Relaxed structures from a DFT study of an O vacancy holding one H in amorphous In-Ga-Zn oxide (In:Ga:Zn = 3:1:2)

They can include metastable forms and reference structures, such as a clean host or a free molecule. Learned potentials proposed many of the starting structures, and made any amorphous part.

A periodic cell (Ga12HIn36O95Zn24, charge +1), relaxed in HSE06:
168
Lattice="12.8724 0 0 0 12.8724 0 0 0 12.8724" pbc="T T T"
O 8.345 9.369 0.035
O 0.728 3.126 0.121
O 8.865 5.129 0.214
O 4.669 2.214 0.269
In 1.774 7.687 0.442
Zn 8.091 11.336 0.371
In 2.409 11.929 0.398
In 11.414 12.576 0.4
O 3.764 10.466 0.579
Zn 2.344 2.044 0.696
Ga 11.801 2.959 0.84
O 11.894 4.887 1.049
Ga 7.133 5.323 1.083
In 5.809 0.763 1.157
Zn 8.428 2.445 1.154
O 7.481 7.11 1.298
Ga 1.084 4.641 1.408
Ga 4.923 7.433 1.472
Ga 11.927 8.479 1.512
In 4.723 3.884 1.63
O 10.411 7.46 1.599
Zn 10.077 5.055 1.79
O 3.148 7.254 1.845
O 10.117 2.968 1.944
O 2.675 3.678 1.855
O 7.056 3.7 1.914
In 7.544 9.044 2.031
O 2.25 0.496 2.05
H 11.586 10.887 2.119
O 7.343 11.059 2.06
O 5.453 5.783 2.223
O 0.751 8.452 2.185
O 7.55 1.106 2.271
Zn 4.604 10.582 2.268
O 12.536 2.386 2.5
O 11.373 10.022 2.505
O 5.537 8.811 2.559
O 5.076 12.441 2.713
O 4.989 2.352 3.084
O 1.053 5.324 3.137
O 9.135 5.494 3.365
In 2.252 8.116 3.543
In 0.592 0.816 3.558
In 3.692 0.862 3.642
Ga 10.95 2.697 3.58
In 7.199 12.385 3.617
In 6.962 2.684 3.74
In 9.821 7.37 3.724
O 3.369 9.946 3.681
O 8.624 8.991 3.803
Zn 2.381 3.989 4.052
Zn 5.666 5.819 4.206
O 0.752 11.706 4.186
O 11.735 7.704 4.343
In 12.342 9.916 4.404
O 2.121 1.977 4.613
O 9.036 2.639 4.634
O 8.973 11.819 4.622
O 11.608 1.309 4.705
O 4.099 4.707 4.736
In 5.071 8.958 4.701
O 11.346 4.129 4.794
In 12.755 5.806 4.784
O 3.643 7.366 4.847
O 6.427 10.697 4.856
O 6.864 0.991 5.123
O 6.854 4.322 5.111
O 6.388 7.394 5.079
Ga 8.229 10.229 5.081
O 1.14 8.979 5.199
In 8.986 4.716 5.291
In 2.37 10.846 5.324
Zn 10.572 12.611 5.28
O 3.597 12.64 5.473
O 1.683 5.078 5.771
O 9.312 6.78 5.814
Ga 3.27 6.016 6.034
O 11.496 11.043 5.957
Ga 8.244 1.68 6.113
Zn 5.19 3.807 6.098
Zn 5.247 11.708 6.149
O 4.162 10.047 6.322
In 11.159 2.649 6.426
O 9.833 0.974 6.707
In 2.779 1.375 6.714
In 7.596 7.516 6.707
O 12.666 6.527 6.804
O 8.43 9.616 6.807
O 4.711 2.177 6.897
Zn 10.841 7.12 6.905
O 9.608 3.964 7.158
O 0.533 0.872 7.305
O 4.487 5.314 7.321
In 0.737 8.452 7.278
Zn 10.212 10.29 7.35
O 1.498 10.623 7.299
O 2.626 7.394 7.491
Zn 0.977 5.108 7.625
O 7.492 2.27 7.725
O 12.432 3.667 7.726
Zn 4.157 8.698 7.652
O 11.459 8.853 7.662
In 12.724 11.821 7.81
O 6.175 12.005 7.798
O 2.266 3.048 7.935
O 6.13 8.38 7.971
O 7.403 5.812 8.077
In 5.75 1.129 8.315
Ga 0.656 2.321 8.428
O 10.772 11.805 8.489
O 3.325 0.339 8.569
Zn 9.634 0.715 8.615
Ga 7.593 3.954 8.551
Zn 5.627 6.472 8.552
In 7.054 10.307 8.589
O 10.274 6.504 8.699
In 3.755 4.272 9.016
In 10.795 4.434 8.977
In 2.828 11.235 9.009
O 10.692 2.242 9.202
O 1.842 5.313 9.42
O 3.511 9.278 9.378
O 5.918 3.778 9.461
O 0.493 8.205 9.497
O 8.762 9.714 9.641
Zn 8.61 6.358 9.75
In 2.472 7.341 9.722
In 11.145 8.166 9.677
O 0.858 11.448 9.732
O 8.436 12.716 9.787
O 8.833 4.344 9.916
O 4.378 6.325 9.997
O 0.516 2.119 10.235
O 5.412 1.123 10.355
In 9.995 11.346 10.441
Zn 3.354 1.176 10.457
O 6.074 10.248 10.537
O 12.169 4.661 10.617
Ga 11.566 1.922 10.746
O 3.34 3.21 10.773
O 11.322 9.837 10.84
O 3.631 11.573 10.962
Zn 5.517 12.113 10.998
In 1.324 3.997 11.086
O 7.498 7.161 11.056
Zn 7.533 9.132 11.14
In 0.485 9.759 11.126
Zn 0.735 12.83 11.095
O 11.677 0.142 11.16
O 10.394 6.957 11.291
In 5.68 3.02 11.426
Zn 8.09 0.629 11.477
Zn 5.659 6.462 11.478
In 4.209 9.58 11.516
O 2.282 8.582 11.558
Zn 9.104 3.744 11.722
O 2.25 0.762 12.052
O 7.72 2.389 12.157
O 10.745 2.655 12.207
In 12.039 6.047 12.151
O 9.492 12.192 12.339
O 6.63 12.525 12.512
O 5.824 4.838 12.597
O 5.024 7.929 12.579
O 0.579 11.25 12.617
O 1.327 5.695 12.683
In 9.013 7.333 12.747
O 12.606 8.077 12.678

A periodic cell (Ga12HIn36O95Zn24, charge +1), relaxed in r2SCAN:
168
Lattice="12.8724 0 0 0 12.8724 0 0 0 12.8724" pbc="T T T"
O 8.375 9.439 0.07
O 0.679 3.028 0.216
O 4.654 2.258 0.258
O 8.931 5.142 0.337
Zn 8.187 11.45 0.443
In 2.547 11.96 0.35
In 1.759 7.631 0.465
O 3.905 10.509 0.591
In 11.703 11.976 0.584
Zn 2.448 2.08 0.683
Ga 11.739 2.793 0.729
Zn 8.368 2.509 1.105
O 11.845 4.748 1.071
In 5.817 0.825 1.182
Ga 7.217 5.395 1.238
O 7.463 7.201 1.298
Ga 1.042 4.604 1.389
Ga 11.931 8.69 1.421
Ga 4.977 7.483 1.511
In 4.738 3.968 1.632
O 10.449 7.607 1.603
O 12.099 0.996 1.719
O 2.682 3.712 1.814
O 10.159 2.797 1.922
O 3.183 7.274 1.857
O 2.308 0.525 2.034
O 7.061 3.726 1.954
Zn 10.146 4.876 2.004
In 7.582 9.134 2.052
O 11.626 10.395 2.125
O 7.297 11.155 2.077
O 0.719 8.392 2.213
O 7.55 1.175 2.32
O 5.494 5.842 2.295
Zn 4.693 10.634 2.304
O 5.576 8.858 2.613
O 5.079 12.502 2.755
H 9.785 12.818 2.795
Ga 10.517 1.288 2.915
O 4.975 2.409 3.082
O 0.956 5.19 3.139
O 8.936 5.589 3.257
In 0.643 0.741 3.46
In 2.289 8.203 3.536
In 3.7 0.919 3.691
In 9.816 7.414 3.687
O 3.417 10.022 3.703
In 7.184 12.438 3.683
In 6.932 2.735 3.798
O 8.736 9.153 3.796
Zn 2.353 4.04 4.079
In 12.353 9.982 4.18
O 0.815 11.706 4.19
Zn 5.608 5.91 4.262
O 11.632 1.313 4.444
O 11.702 7.854 4.364
O 2.041 2.011 4.56
O 8.949 2.63 4.718
O 4.073 4.72 4.745
O 11.139 4.585 4.835
In 12.735 5.946 4.781
O 3.695 7.383 4.816
In 5.096 9.006 4.75
O 6.425 10.73 4.898
O 8.878 11.947 4.894
O 6.805 4.402 5.139
O 6.439 7.452 5.094
O 6.724 1.022 5.204
In 8.943 4.81 5.239
O 1.141 9.035 5.167
Ga 8.23 10.264 5.153
In 2.392 10.869 5.364
Zn 10.637 12.599 5.374
O 3.604 12.734 5.56
O 1.674 5.157 5.747
O 9.311 6.865 5.792
O 11.524 11.004 5.913
In 11.016 2.838 5.95
Ga 8.217 1.608 6.146
Zn 5.187 3.87 6.107
Ga 3.251 6.098 6.066
Zn 5.271 11.759 6.201
O 4.179 10.102 6.392
O 9.938 1.068 6.656
In 2.647 1.397 6.783
O 12.685 6.58 6.849
In 7.6 7.52 6.774
Zn 10.848 7.167 6.89
O 8.436 9.626 6.872
O 4.521 2.458 7.195
O 9.38 3.992 7.202
O 0.534 0.775 7.311
O 4.479 5.375 7.326
In 0.756 8.473 7.258
O 1.547 10.615 7.339
Zn 10.219 10.295 7.363
O 12.277 3.675 7.487
O 2.675 7.455 7.471
Zn 0.939 5.023 7.583
Zn 4.226 8.7 7.699
O 11.483 8.897 7.713
O 7.491 2.157 7.776
In 12.729 11.737 7.819
O 6.221 12.033 7.844
O 1.964 3.033 7.923
O 6.148 8.398 8.043
O 7.412 5.85 8.122
In 5.701 1.147 8.334
Ga 0.28 2.265 8.382
Ga 7.711 3.944 8.442
O 10.791 11.798 8.523
O 3.429 0.364 8.604
Zn 9.773 0.719 8.551
In 7.08 10.295 8.621
Zn 5.637 6.372 8.665
O 10.287 6.519 8.684
In 3.725 4.051 8.805
In 10.8 4.413 8.894
In 2.889 11.245 9.012
O 10.976 2.147 9.129
O 1.905 5.274 9.347
O 5.971 3.831 9.408
O 3.543 9.301 9.414
O 0.547 8.204 9.504
In 2.512 7.303 9.715
In 11.184 8.166 9.709
O 8.808 9.806 9.723
Zn 8.644 6.358 9.773
O 0.919 11.462 9.783
O 8.892 4.316 9.903
O 8.673 12.859 9.921
O 4.412 6.415 10.099
O 0.516 2.08 10.237
O 5.552 1.128 10.424
Zn 3.444 1.148 10.497
O 12.2 4.67 10.564
O 6.107 10.279 10.581
In 10.083 11.403 10.586
O 3.385 3.18 10.706
Ga 11.553 1.815 10.813
O 11.397 9.848 10.899
Zn 0.823 0.072 11.02
In 1.331 3.972 11.003
O 3.65 11.614 11.015
O 7.558 7.187 11.089
In 0.569 9.739 11.122
Zn 5.548 12.097 11.093
Zn 7.583 9.171 11.194
Zn 7.795 0.87 11.265
O 10.391 6.936 11.296
O 11.803 0.097 11.382
In 5.627 3.182 11.4
Zn 5.725 6.52 11.533
In 4.253 9.555 11.525
O 2.328 8.575 11.605
Zn 9.071 3.869 11.745
O 2.297 0.807 12.056
O 10.652 2.685 12.12
O 7.644 2.528 12.153
In 12.003 5.992 12.18
O 6.743 12.604 12.536
O 5.107 7.987 12.631
O 12.633 8.059 12.648
O 9.82 11.987 12.643
O 5.843 4.913 12.681
O 1.294 5.629 12.662
O 0.671 11.192 12.741
In 9.059 7.369 12.807

A periodic cell (Ga12HIn36O95Zn24, charge +1), relaxed in HSE06:
168
Lattice="12.8724 0 0 0 12.8724 0 0 0 12.8724" pbc="T T T"
O 8.348 9.417 0.072
O 0.665 3.026 0.234
O 4.703 2.24 0.273
O 8.914 5.139 0.328
Zn 8.208 11.425 0.436
In 2.535 11.966 0.372
In 1.749 7.613 0.452
O 3.942 10.575 0.572
In 11.727 11.967 0.605
Zn 2.434 2.074 0.693
Ga 11.729 2.816 0.723
Zn 8.354 2.525 1.118
O 11.831 4.763 1.052
In 5.843 0.779 1.152
Ga 7.187 5.393 1.197
O 7.468 7.189 1.306
Ga 1.049 4.59 1.385
Ga 11.937 8.671 1.439
Ga 4.962 7.486 1.51
In 4.751 3.944 1.641
O 10.436 7.622 1.607
O 12.114 0.973 1.736
O 2.703 3.721 1.769
O 3.171 7.311 1.847
O 10.171 2.79 1.911
O 2.309 0.52 2.05
O 7.06 3.746 1.971
Zn 10.126 4.882 1.984
In 7.565 9.127 2.045
O 11.671 10.38 2.148
O 7.308 11.154 2.077
O 0.716 8.322 2.208
O 7.529 1.184 2.316
O 5.471 5.839 2.276
Zn 4.7 10.646 2.303
O 5.569 8.858 2.611
O 5.09 12.527 2.747
H 9.769 12.835 2.792
Ga 10.549 1.285 2.903
O 0.92 5.111 3.145
O 4.956 2.456 3.15
O 8.975 5.598 3.285
In 0.65 0.739 3.48
In 2.286 8.243 3.521
In 3.71 0.929 3.689
In 9.821 7.421 3.693
O 3.411 10.044 3.696
In 7.201 12.44 3.677
In 6.93 2.736 3.8
O 8.691 9.117 3.795
Zn 2.345 4.035 4.104
Zn 5.623 5.894 4.244
In 12.347 9.996 4.203
O 0.815 11.714 4.208
O 11.63 1.318 4.45
O 11.705 7.848 4.353
O 2.044 2 4.559
O 8.941 2.66 4.729
In 5.08 9.005 4.74
O 4.061 4.757 4.76
In 12.732 5.937 4.773
O 3.653 7.419 4.818
O 11.14 4.595 4.877
O 6.417 10.73 4.883
O 8.884 11.911 4.855
O 6.803 4.396 5.141
O 6.394 7.448 5.116
Ga 8.214 10.249 5.143
O 6.757 1.022 5.193
In 8.944 4.819 5.247
O 1.133 9.057 5.159
In 2.391 10.875 5.366
Zn 10.611 12.6 5.375
O 3.599 12.743 5.553
O 1.668 5.175 5.743
O 9.295 6.869 5.808
In 11.008 2.842 5.948
O 11.516 11.009 5.915
Zn 5.168 3.881 6.107
Ga 3.247 6.112 6.056
Ga 8.211 1.657 6.159
Zn 5.27 11.75 6.19
O 4.173 10.101 6.371
O 9.921 1.081 6.651
In 2.647 1.383 6.794
O 12.69 6.589 6.832
In 7.58 7.524 6.765
Zn 10.846 7.153 6.896
O 8.43 9.624 6.862
O 4.515 2.451 7.202
O 9.374 3.987 7.205
In 0.759 8.469 7.244
O 0.548 0.762 7.337
O 4.45 5.368 7.339
O 1.543 10.615 7.339
Zn 10.222 10.275 7.375
O 12.273 3.666 7.488
O 2.669 7.465 7.471
Zn 0.934 5.021 7.573
Zn 4.215 8.722 7.703
O 11.491 8.881 7.718
O 7.453 2.186 7.773
In 12.735 11.73 7.819
O 6.211 12.03 7.845
O 1.96 3.021 7.913
O 6.142 8.409 8.027
O 7.415 5.863 8.125
In 5.691 1.137 8.326
Ga 0.277 2.26 8.388
Zn 9.821 0.707 8.546
Ga 7.703 3.958 8.45
O 10.812 11.787 8.523
O 3.431 0.355 8.603
In 7.058 10.287 8.614
Zn 5.626 6.349 8.662
O 10.316 6.498 8.699
In 3.709 4.024 8.793
In 10.803 4.396 8.892
In 2.874 11.251 9.022
O 11.019 2.141 9.13
O 1.92 5.271 9.345
O 5.962 3.864 9.427
O 3.523 9.317 9.415
O 0.567 8.194 9.501
In 2.52 7.307 9.7
In 11.244 8.12 9.705
O 8.771 9.856 9.721
Zn 8.659 6.353 9.775
O 0.917 11.458 9.789
O 8.902 4.311 9.895
O 8.747 0.024 9.953
O 4.417 6.476 10.102
O 0.53 2.092 10.244
O 5.572 1.129 10.411
Zn 3.456 1.139 10.507
O 12.212 4.685 10.557
O 6.084 10.26 10.571
In 10.093 11.386 10.585
O 3.386 3.176 10.7
Ga 11.572 1.812 10.821
O 11.415 9.831 10.839
Zn 0.826 0.066 11.033
In 1.331 3.983 10.989
O 3.653 11.624 10.998
O 7.571 7.184 11.094
In 0.57 9.738 11.122
Zn 5.552 12.082 11.081
Zn 7.783 0.882 11.249
Zn 7.574 9.167 11.184
O 10.4 6.945 11.311
O 11.817 0.11 11.414
In 5.626 3.184 11.402
Zn 5.722 6.542 11.539
In 4.238 9.563 11.526
O 2.319 8.586 11.614
Zn 9.07 3.862 11.738
O 2.307 0.797 12.07
O 10.664 2.695 12.107
O 7.641 2.536 12.155
In 12.003 5.99 12.18
O 6.77 12.583 12.513
O 5.1 8.006 12.638
O 5.834 4.911 12.67
O 1.287 5.62 12.661
O 12.629 8.054 12.651
O 0.679 11.186 12.746
O 9.872 11.893 12.652
In 9.056 7.368 12.812
